Relaxed point defects in ZrSiO4 (I41/a)

Each is one defect in a periodic cell, named by the atoms that it adds and removes. Nearby atoms may have rearranged, and its site needn't be the most stable one. Unless it was free, the lattice is the bulk crystal's, which may come from another functional.

One interstitial Ag atom (AgO64Si16Zr16, charge +1), loosely relaxed in r2SCAN:
97
Lattice="-9.4771 0 0 0 -9.4771 0 -4.7385 -4.7385 10.5344" pbc="T T T"
Ag -2.301 -3.724 0.202
O -5.868 -6.696 0.525
O -1.194 -6.636 0.497
O -8.217 -5.229 0.538
O -5.876 -1.854 0.538
O -1.091 -1.838 0.539
O -8.357 -0.399 0.526
O -3.589 -0.421 0.498
O -3.722 -5.303 0.621
Zr -9.49 -8.272 1.321
Zr -9.278 -3.606 1.3
Si -7.132 -1.142 1.323
Si -2.358 -1.119 1.344
Zr -4.748 -8.309 1.353
Si -7.057 -5.979 1.382
Si -2.399 -6.001 1.413
Zr -4.865 -3.525 1.353
O -3.127 -2.383 2.101
O -6.366 -9.422 2.163
O -1.63 -9.398 2.18
O -7.846 -7.183 2.169
O -3.128 -7.218 2.2
O -1.615 -4.758 2.191
O -6.352 -4.716 2.189
O -7.812 -2.385 2.173
O -8.729 -9.446 3.127
O -4.001 -9.448 3.138
O -10.232 -7.137 3.131
O -5.489 -7.126 3.134
O -8.71 -4.702 3.142
O -10.23 -2.4 3.144
O -3.984 -4.685 3.154
O -5.468 -2.429 3.151
Si -9.463 -10.668 3.948
Si -4.731 -10.671 3.959
Zr -7.102 -8.312 3.953
Zr -2.388 -8.297 3.965
Si -9.48 -5.921 3.952
Si -4.727 -5.914 3.952
Zr -2.35 -3.554 3.961
Zr -7.105 -3.539 3.972
O -8.253 -11.434 4.771
O -3.488 -11.392 4.764
O -10.625 -9.863 4.828
O -5.962 -9.944 4.765
O -8.264 -6.677 4.771
O -3.522 -6.664 4.785
O -10.691 -5.17 4.784
O -5.955 -5.175 4.774
O -8.23 -9.108 5.708
O -10.723 -7.529 5.733
O -3.511 -9.026 5.766
O -5.968 -7.552 5.756
O -8.263 -4.287 5.752
O -3.504 -4.299 5.775
O -10.717 -2.796 5.767
O -5.944 -2.832 5.761
Si -9.556 -8.444 6.393
Zr -7.058 -5.849 6.499
Zr -11.88 -10.672 6.596
Zr -7.084 -10.717 6.579
Si -4.753 -8.307 6.586
Zr -11.881 -5.928 6.582
Si -4.722 -3.561 6.597
Si -9.49 -3.541 6.563
O -8.674 -7.265 7.292
O -8.757 -11.814 7.405
O -3.98 -11.822 7.405
O -10.233 -9.552 7.381
O -5.5 -9.547 7.356
O -4.025 -7.089 7.437
O -10.236 -4.775 7.378
O -5.474 -4.782 7.403
O -11.064 -7.049 8.347
O -6.462 -7.004 8.312
O -11.137 -11.816 8.421
O -6.382 -11.81 8.382
O -7.876 -9.55 8.388
O -12.555 -9.493 8.383
O -12.606 -4.8 8.426
O -7.887 -4.781 8.365
Si -7.759 -7.946 8.518
Si -11.935 -13.008 9.23
Si -7.116 -13.042 9.192
Zr -9.523 -10.726 9.231
Zr -4.732 -10.625 9.22
Si -11.794 -8.274 9.193
Zr -4.752 -5.974 9.249
Zr -9.637 -5.716 9.224
O -8.691 -7.435 9.763
O -5.24 -8.898 9.919
O -5.898 -13.777 10.021
O -8.358 -12.318 10.021
O -10.614 -9.05 10.047
O -10.716 -13.713 10.099
O -13.124 -12.281 10.062
O -12.861 -7.42 10.104

One interstitial Ag atom (AgO64Si16Zr16, charge +3), loosely relaxed in r2SCAN:
97
Lattice="-9.4771 0 0 0 -9.4771 0 -4.7385 -4.7385 10.5344" pbc="T T T"
O -5.818 -6.67 0.439
O -1.227 -6.73 0.372
O -1.166 -1.885 0.426
O -8.314 -0.48 0.427
O -3.629 -5.144 0.452
O -5.864 -1.917 0.463
O -3.641 -0.462 0.472
O -8.343 -5.112 0.633
Zr -9.577 -8.538 1.223
Si -2.458 -5.983 1.182
Si -6.924 -5.811 1.224
Zr -4.727 -8.299 1.295
Zr -4.715 -3.508 1.277
Zr -9.46 -3.308 1.28
Si -2.431 -1.219 1.262
Si -7.053 -1.132 1.275
O -1.687 -9.516 2.095
O -6.381 -9.358 2.101
O -7.758 -7.055 2.093
O -3.115 -7.143 2.118
O -1.568 -4.831 2.085
O -6.299 -4.634 2.144
O -3.056 -2.488 2.087
O -7.791 -2.351 2.099
Ag -9.408 -6.019 2.205
O -8.693 -9.515 3.068
O -3.994 -9.386 3.103
O -10.14 -7.558 3.085
O -5.507 -7.115 3.121
O -3.977 -4.67 3.126
O -10.235 -2.372 3.102
O -5.398 -2.295 3.053
O -8.646 -4.336 3.39
Zr -2.383 -8.263 3.948
Si -4.76 -5.889 3.947
Zr -6.914 -3.362 3.932
Si -9.475 -10.657 3.965
Si -4.71 -10.572 3.953
Zr -7.138 -8.27 3.956
Zr -2.418 -3.514 3.967
O -3.511 -11.368 4.747
O -5.985 -9.887 4.735
Si -9.133 -5.219 4.674
O -8.241 -11.396 4.786
O -10.701 -9.894 4.76
O -3.54 -6.647 4.764
O -8.225 -6.547 4.816
O -10.731 -5.161 4.757
O -5.973 -5.119 4.772
O -8.282 -8.987 5.727
O -3.545 -9.037 5.74
O -5.977 -7.542 5.75
O -3.521 -4.273 5.748
O -10.741 -7.523 5.773
O -10.739 -2.771 5.765
O -5.956 -2.773 5.759
O -8.465 -4.312 5.877
Zr -11.864 -10.612 6.566
Zr -7.135 -10.618 6.565
Si -9.507 -8.261 6.57
Si -4.761 -8.299 6.559
Zr -7.059 -5.957 6.648
Zr -11.899 -5.944 6.575
Si -4.732 -3.534 6.579
Si -9.668 -3.44 6.804
O -8.719 -11.756 7.428
O -3.985 -11.787 7.385
O -10.227 -9.494 7.41
O -5.497 -9.519 7.38
O -4.016 -7.088 7.393
O -8.75 -7.046 7.394
O -10.309 -4.802 7.441
O -5.486 -4.764 7.383
O -11.023 -11.901 8.304
O -6.366 -11.821 8.336
O -12.604 -9.555 8.419
O -7.844 -9.512 8.378
O -11.127 -7.086 8.397
O -6.372 -7.07 8.373
O -12.63 -4.768 8.379
O -7.881 -4.76 8.378
Zr -4.727 -5.929 9.137
Si -11.857 -13.036 9.199
Si -7.122 -13.02 9.18
Zr -4.79 -10.684 9.16
Zr -9.466 -10.63 9.184
Si -11.871 -8.301 9.198
Si -7.104 -8.296 9.205
Zr -9.504 -5.928 9.191
O -10.648 -13.781 10.035
O -5.897 -13.805 9.976
O -8.321 -12.265 10.026
O -13.05 -12.239 10.012
O -5.88 -9.023 10.034
O -13.097 -7.557 10.019
O -8.339 -7.552 10.009
O -10.719 -9.082 10.091

One interstitial Ag atom (AgO64Si16Zr16, charge -1, atomic moments summing to 1.7 μB), loosely relaxed in r2SCAN:
97
Lattice="-9.4771 0 0 0 -9.4771 0 -4.7385 -4.7385 10.5344" pbc="T T T"
O -8.321 -5.259 0.446
O -5.898 -1.851 0.446
O -5.893 -6.684 0.484
O -1.144 -6.718 0.452
O -3.608 -5.358 0.491
O -1.133 -1.746 0.498
O -8.323 -0.422 0.484
O -3.598 -0.394 0.455
Ag -2.381 -3.543 1.164
Zr -9.45 -8.303 1.309
Zr -4.766 -8.283 1.311
Si -2.37 -6.092 1.337
Si -7.119 -5.967 1.304
Zr -9.28 -3.576 1.348
Zr -4.948 -3.533 1.346
Si -7.101 -1.144 1.305
Si -2.372 -1.012 1.344
O -6.352 -9.409 2.122
O -7.864 -7.181 2.121
O -1.61 -9.32 2.156
O -3.131 -7.257 2.155
O -6.436 -4.771 2.184
O -7.783 -2.342 2.184
O -1.491 -5.129 2.371
O -3.255 -1.962 2.394
O -8.709 -9.472 3.121
O -5.509 -7.112 3.12
O -4.025 -4.672 3.145
O -10.195 -2.435 3.147
O -4.046 -9.308 3.198
O -10.171 -7.265 3.195
O -8.703 -4.685 3.168
O -5.519 -2.426 3.168
Si -9.469 -10.674 3.947
Si -4.684 -10.669 3.89
Zr -7.106 -8.295 3.947
Si -9.523 -5.918 3.902
Si -4.749 -5.91 3.947
Zr -2.369 -8.29 3.977
Zr -7.109 -3.555 3.975
Zr -2.371 -3.553 3.996
O -5.956 -9.938 4.732
O -8.255 -6.65 4.736
O -8.258 -11.41 4.793
O -10.701 -9.934 4.76
O -3.518 -6.65 4.761
O -10.668 -5.18 4.845
O -5.959 -5.175 4.793
O -3.551 -11.405 4.852
O -8.259 -9.036 5.736
O -5.958 -7.551 5.736
O -3.49 -9.023 5.778
O -10.723 -7.559 5.776
O -8.249 -4.283 5.778
O -3.511 -4.305 5.787
O -10.705 -2.802 5.786
O -5.97 -2.826 5.779
Zr -7.1 -10.675 6.54
Zr -7.116 -5.911 6.539
Zr -11.854 -10.66 6.584
Si -9.482 -8.297 6.558
Si -4.734 -8.288 6.558
Zr -11.843 -5.925 6.584
Si -9.481 -3.555 6.586
Si -4.737 -3.553 6.586
O -5.488 -9.519 7.349
O -8.729 -7.066 7.349
O -8.741 -11.809 7.401
O -3.996 -11.816 7.421
O -10.222 -9.514 7.392
O -3.996 -7.071 7.393
O -10.222 -4.77 7.419
O -5.477 -4.777 7.401
O -7.859 -9.551 8.312
O -6.359 -7.034 8.314
O -11.11 -11.795 8.397
O -6.376 -11.794 8.365
O -12.601 -9.511 8.379
O -11.095 -7.074 8.377
O -12.584 -4.791 8.396
O -7.843 -4.791 8.365
Si -7.109 -8.293 9.029
Si -11.847 -13.032 9.202
Si -7.109 -13.031 9.17
Zr -9.469 -10.677 9.209
Zr -4.739 -10.677 9.193
Si -11.849 -8.291 9.194
Zr -9.482 -5.908 9.192
Zr -4.747 -5.906 9.212
O -5.858 -9.011 9.867
O -8.364 -7.576 9.862
O -10.622 -13.755 10.018
O -5.874 -13.742 9.988
O -13.072 -12.307 10.017
O -8.345 -12.322 9.989
O -10.652 -9.049 10.03
O -13.048 -7.537 10.03

One interstitial Ag atom (AgO64Si16Zr16, charge -3), loosely relaxed in r2SCAN:
97
Lattice="-9.4771 0 0 0 -9.4771 0 -4.7385 -4.7385 10.5344" pbc="T T T"
O -1.12 -6.753 0.425
O -8.223 -0.386 0.449
O -5.859 -6.68 0.5
O -8.319 -5.263 0.452
O -3.529 -5.335 0.459
O -5.882 -1.857 0.461
O -0.928 -1.659 0.47
O -3.571 -0.467 0.472
Ag -2.431 -3.466 1.219
Zr -9.484 -8.384 1.291
Zr -4.723 -8.312 1.308
Si -2.334 -6.111 1.295
Si -7.116 -5.986 1.304
Zr -9.345 -3.562 1.312
Si -7.088 -1.156 1.315
Zr -4.946 -3.516 1.382
Si -2.381 -1.207 1.388
O -6.318 -9.442 2.143
O -7.863 -7.219 2.094
O -3.111 -7.249 2.13
O -1.659 -9.424 2.176
O -6.447 -4.786 2.194
O -7.817 -2.35 2.152
O -1.467 -5.146 2.293
O -3.527 -1.823 2.617
O -8.706 -9.48 3.112
O -5.528 -7.086 3.107
O -8.739 -4.681 3.139
O -10.18 -7.288 3.165
O -4.04 -4.674 3.155
O -5.62 -2.453 3.224
O -10.191 -2.408 3.188
O -4.095 -9.171 3.282
Si -4.646 -10.675 3.829
Zr -7.092 -8.294 3.936
Si -9.561 -5.917 3.859
Si -9.464 -10.656 3.972
Zr -2.373 -8.295 3.97
Si -4.761 -5.907 3.951
Zr -7.151 -3.577 3.977
Zr -2.414 -3.481 3.957
O -5.944 -9.945 4.725
O -8.27 -6.637 4.694
O -8.255 -11.397 4.805
O -10.694 -9.923 4.787
O -3.531 -6.648 4.757
O -10.71 -5.181 4.798
O -5.97 -5.18 4.803
O -3.585 -11.39 4.938
O -8.259 -9.021 5.716
O -5.955 -7.558 5.732
O -3.457 -9.002 5.796
O -10.713 -7.546 5.766
O -8.266 -4.286 5.775
O -3.523 -4.3 5.781
O -10.707 -2.802 5.789
O -5.986 -2.838 5.805
Zr -7.079 -10.668 6.527
Si -9.478 -8.288 6.549
Zr -7.111 -5.91 6.537
Zr -11.858 -10.665 6.607
Si -4.719 -8.285 6.55
Zr -11.838 -5.914 6.569
Si -9.483 -3.543 6.591
Si -4.738 -3.549 6.592
O -5.456 -9.517 7.346
O -8.729 -7.041 7.314
O -8.736 -11.805 7.403
O -10.207 -9.493 7.403
O -3.992 -7.062 7.38
O -10.212 -4.771 7.408
O -5.472 -4.781 7.398
O -4.003 -11.83 7.454
O -7.832 -9.547 8.267
O -6.361 -7.048 8.316
O -11.1 -11.796 8.4
O -6.385 -11.777 8.368
O -12.583 -9.521 8.378
O -11.089 -7.076 8.379
O -12.557 -4.782 8.379
O -7.83 -4.783 8.358
Si -7.117 -8.302 9.033
Si -11.832 -13.033 9.208
Si -7.098 -13.025 9.17
Zr -9.445 -10.653 9.219
Zr -4.724 -10.676 9.209
Si -11.839 -8.298 9.192
Zr -9.461 -5.905 9.191
Zr -4.727 -5.903 9.211
O -8.427 -7.624 9.785
O -5.896 -9.027 9.892
O -10.593 -13.75 10.013
O -5.854 -13.728 9.959
O -13.055 -12.309 10.018
O -8.331 -12.348 10.01
O -13.05 -7.562 10.011
O -10.676 -9.046 10.064

One interstitial Ag atom (AgO64Si16Zr16, charge -2, atomic moments summing to 0.9 μB), loosely relaxed in r2SCAN:
97
Lattice="-9.4771 0 0 0 -9.4771 0 -4.7385 -4.7385 10.5344" pbc="T T T"
O -3.608 -0.372 0.434
O -5.987 -6.753 0.454
O -1.162 -6.68 0.467
O -3.807 -5.459 0.472
O -8.326 -5.255 0.465
O -5.887 -1.864 0.453
O -1.175 -1.791 0.474
O -8.342 -0.432 0.492
Ag -2.299 -3.674 1.182
Zr -9.486 -8.291 1.315
Zr -4.729 -8.231 1.301
Si -7.122 -5.969 1.316
Zr -4.879 -3.563 1.318
Si -7.09 -1.133 1.301
Si -2.386 -1.017 1.303
Si -2.349 -5.933 1.385
Zr -9.26 -3.618 1.41
O -6.345 -9.377 2.094
O -1.618 -9.347 2.136
O -7.901 -7.154 2.146
O -3.084 -7.188 2.173
O -6.387 -4.775 2.153
O -7.766 -2.336 2.187
O -3.245 -2.007 2.288
O -1.195 -5.29 2.596
O -8.682 -9.51 3.107
O -5.504 -7.116 3.11
O -5.482 -2.431 3.147
O -4.034 -9.328 3.165
O -8.585 -4.667 3.231
O -4.002 -4.707 3.175
O -10.172 -2.446 3.155
O -10.126 -7.418 3.285
Si -9.563 -5.92 3.836
Si -4.683 -10.668 3.887
Zr -7.128 -8.289 3.937
Zr -2.327 -3.608 3.946
Si -9.455 -10.683 3.953
Zr -2.363 -8.302 3.972
Si -4.744 -5.932 3.964
Zr -7.062 -3.54 3.983
O -5.961 -9.944 4.708
O -8.271 -6.651 4.731
O -8.245 -11.417 4.8
O -3.515 -11.412 4.8
O -10.687 -9.944 4.758
O -3.524 -6.676 4.785
O -5.953 -5.188 4.796
O -10.635 -5.195 4.924
O -8.268 -9.042 5.733
O -5.959 -7.562 5.722
O -3.504 -9.052 5.767
O -10.758 -7.583 5.803
O -8.225 -4.278 5.803
O -3.507 -4.316 5.789
O -10.696 -2.812 5.778
O -5.95 -2.824 5.775
Zr -7.115 -10.689 6.542
Si -4.74 -8.305 6.547
Zr -7.141 -5.921 6.522
Zr -11.854 -10.686 6.57
Si -9.498 -8.31 6.555
Zr -11.835 -5.928 6.594
Si -9.481 -3.57 6.584
Si -4.733 -3.573 6.588
O -5.5 -9.546 7.311
O -8.748 -11.817 7.401
O -4.005 -11.821 7.407
O -10.235 -9.53 7.384
O -8.747 -7.084 7.356
O -4.007 -7.097 7.401
O -10.22 -4.771 7.442
O -5.482 -4.79 7.4
O -7.869 -9.551 8.311
O -6.379 -7.031 8.29
O -11.136 -11.817 8.388
O -6.384 -11.812 8.362
O -12.613 -9.521 8.378
O -11.112 -7.073 8.389
O -12.603 -4.8 8.407
O -7.841 -4.814 8.364
Si -7.114 -8.292 9.02
Si -11.865 -13.039 9.219
Si -7.122 -13.046 9.167
Zr -9.495 -10.691 9.21
Zr -4.76 -10.684 9.189
Si -11.866 -8.298 9.196
Zr -9.494 -5.909 9.2
Zr -4.759 -5.931 9.219
O -5.812 -8.995 9.772
O -8.347 -7.575 9.885
O -10.638 -13.776 10.017
O -5.89 -13.752 9.997
O -13.106 -12.319 10.017
O -8.366 -12.347 9.966
O -10.666 -9.05 10.021
O -13.052 -7.546 10.05

One interstitial Ag atom (AgO64Si16Zr16, atomic moments summing to 0.8 μB), loosely relaxed in r2SCAN:
97
Lattice="-9.4771 0 0 0 -9.4771 0 -4.7385 -4.7385 10.5344" pbc="T T T"
O -5.899 -6.691 0.484
O -1.149 -6.694 0.473
O -3.641 -5.353 0.519
O -8.325 -5.244 0.459
O -5.894 -1.863 0.457
O -1.098 -1.757 0.527
O -8.319 -0.417 0.485
O -3.591 -0.419 0.476
Ag -2.384 -3.545 1.046
Zr -9.451 -8.287 1.314
Zr -4.766 -8.299 1.316
Si -2.391 -6.09 1.347
Si -7.119 -5.97 1.304
Zr -9.28 -3.572 1.338
Zr -4.955 -3.537 1.339
Si -7.101 -1.141 1.304
Si -2.347 -1.015 1.354
O -6.359 -9.413 2.133
O -7.859 -7.177 2.131
O -1.605 -9.317 2.17
O -3.134 -7.26 2.169
O -6.431 -4.754 2.168
O -7.787 -2.364 2.162
O -1.577 -5.012 2.327
O -3.156 -2.082 2.35
O -8.72 -9.468 3.122
O -5.497 -7.118 3.122
O -4.027 -9.378 3.178
O -10.19 -7.2 3.174
O -8.715 -4.694 3.157
O -4.017 -4.654 3.154
O -10.199 -2.455 3.156
O -5.506 -2.413 3.159
Si -9.476 -10.677 3.948
Si -4.723 -10.662 3.943
Si -9.492 -5.922 3.945
Si -4.742 -5.907 3.946
Zr -7.107 -8.292 3.954
Zr -2.37 -8.29 3.981
Zr -7.11 -3.556 3.985
Zr -2.371 -3.552 4.027
O -8.259 -11.415 4.782
O -3.546 -11.406 4.837
O -10.707 -9.94 4.762
O -5.974 -9.929 4.753
O -8.241 -6.657 4.752
O -3.512 -6.644 4.763
O -10.675 -5.177 4.829
O -5.957 -5.17 4.783
O -8.263 -9.044 5.735
O -5.955 -7.543 5.736
O -3.502 -9.026 5.77
O -10.714 -7.557 5.767
O -8.255 -4.287 5.769
O -3.5 -4.291 5.787
O -10.717 -2.813 5.786
O -5.965 -2.822 5.77
Zr -7.114 -10.681 6.548
Zr -7.104 -5.905 6.545
Zr -11.853 -10.653 6.591
Si -9.48 -8.3 6.561
Si -4.737 -8.284 6.562
Zr -11.843 -5.93 6.589
Si -9.485 -3.561 6.586
Si -4.734 -3.546 6.587
O -8.715 -7.072 7.346
O -8.749 -11.814 7.401
O -3.999 -11.803 7.414
O -10.228 -9.511 7.397
O -5.503 -9.509 7.351
O -3.989 -7.072 7.398
O -10.22 -4.781 7.413
O -5.468 -4.772 7.402
O -7.867 -9.567 8.311
O -6.349 -7.02 8.312
O -11.113 -11.798 8.401
O -6.375 -11.8 8.368
O -12.604 -9.511 8.38
O -11.092 -7.073 8.378
O -12.582 -4.787 8.4
O -7.843 -4.786 8.368
Si -7.107 -8.294 8.986
Si -11.847 -13.031 9.214
Si -7.109 -13.032 9.179
Zr -9.478 -10.686 9.21
Zr -4.743 -10.679 9.183
Si -11.849 -8.291 9.188
Zr -9.477 -5.907 9.183
Zr -4.737 -5.897 9.212
O -5.849 -9.008 9.836
O -8.37 -7.578 9.824
O -10.62 -13.761 10.026
O -5.88 -13.747 10.005
O -13.075 -12.3 10.026
O -8.34 -12.319 10.005
O -10.657 -9.045 10.04
O -13.044 -7.54 10.039

One interstitial Ag atom (AgO64Si16Zr16, charge +2, atomic moments summing to 0.9 μB), loosely relaxed in r2SCAN:
97
Lattice="-9.4771 0 0 0 -9.4771 0 -4.7385 -4.7385 10.5344" pbc="T T T"
O -5.833 -6.656 0.435
O -1.213 -6.695 0.414
O -3.636 -5.147 0.439
O -1.166 -1.911 0.424
O -8.319 -0.472 0.439
O -5.869 -1.915 0.456
O -3.639 -0.452 0.459
O -8.317 -5.132 0.557
Si -2.448 -5.932 1.21
Si -2.435 -1.229 1.246
Zr -9.57 -8.499 1.269
Zr -4.723 -8.283 1.291
Si -6.991 -5.877 1.25
Zr -4.742 -3.528 1.266
Zr -9.453 -3.358 1.263
Si -7.062 -1.137 1.278
O -1.688 -9.54 2.083
O -6.356 -9.379 2.096
O -7.764 -7.133 2.088
O -3.112 -7.116 2.119
O -6.332 -4.666 2.128
O -1.65 -4.712 2.076
O -3.099 -2.465 2.083
O -7.79 -2.369 2.089
Ag -9.469 -5.987 2.324
O -5.41 -2.301 3.05
O -8.663 -9.553 3.065
O -3.997 -9.385 3.089
O -10.166 -7.652 3.131
O -5.499 -7.119 3.128
O -4.01 -4.665 3.128
O -10.238 -2.382 3.095
O -8.64 -4.319 3.406
Si -4.714 -10.571 3.935
Zr -7.142 -8.271 3.934
Zr -2.375 -8.276 3.936
Zr -2.424 -3.513 3.939
Zr -6.908 -3.368 3.93
Si -9.471 -10.673 3.959
Si -4.761 -5.895 3.953
O -3.518 -11.365 4.735
O -5.983 -9.891 4.73
Si -9.132 -5.225 4.676
O -8.24 -11.408 4.791
O -10.694 -9.912 4.76
O -3.534 -6.639 4.768
O -8.217 -6.547 4.826
O -10.731 -5.154 4.761
O -5.975 -5.125 4.78
O -8.275 -8.986 5.722
O -3.542 -9.038 5.746
O -3.521 -4.267 5.746
O -10.738 -7.521 5.781
O -5.974 -7.545 5.751
O -10.738 -2.776 5.762
O -5.958 -2.776 5.767
O -8.463 -4.32 5.883
Zr -11.861 -10.61 6.558
Zr -7.126 -10.613 6.568
Si -9.501 -8.261 6.565
Si -4.757 -8.298 6.561
Zr -11.901 -5.945 6.571
Si -4.727 -3.529 6.583
Zr -7.049 -5.959 6.65
Si -9.663 -3.439 6.798
O -8.713 -11.757 7.425
O -3.982 -11.78 7.385
O -10.218 -9.501 7.393
O -5.492 -9.517 7.384
O -4.019 -7.08 7.391
O -8.744 -7.047 7.394
O -10.304 -4.796 7.443
O -5.481 -4.756 7.391
O -11.024 -11.897 8.302
O -6.359 -11.809 8.357
O -12.587 -9.544 8.404
O -7.845 -9.503 8.373
O -11.129 -7.07 8.386
O -6.365 -7.065 8.375
O -12.626 -4.767 8.378
O -7.87 -4.758 8.38
Si -11.854 -13.036 9.197
Si -7.116 -13.015 9.19
Zr -4.76 -10.674 9.186
Zr -9.47 -10.625 9.187
Si -11.859 -8.293 9.194
Si -7.101 -8.291 9.203
Zr -9.501 -5.925 9.193
Zr -4.725 -5.917 9.155
O -10.643 -13.777 10.031
O -5.894 -13.794 9.994
O -13.051 -12.251 10.005
O -8.326 -12.266 10.02
O -10.658 -9.038 10.038
O -5.876 -9.024 10.021
O -13.09 -7.547 10.007
O -8.326 -7.54 10.012
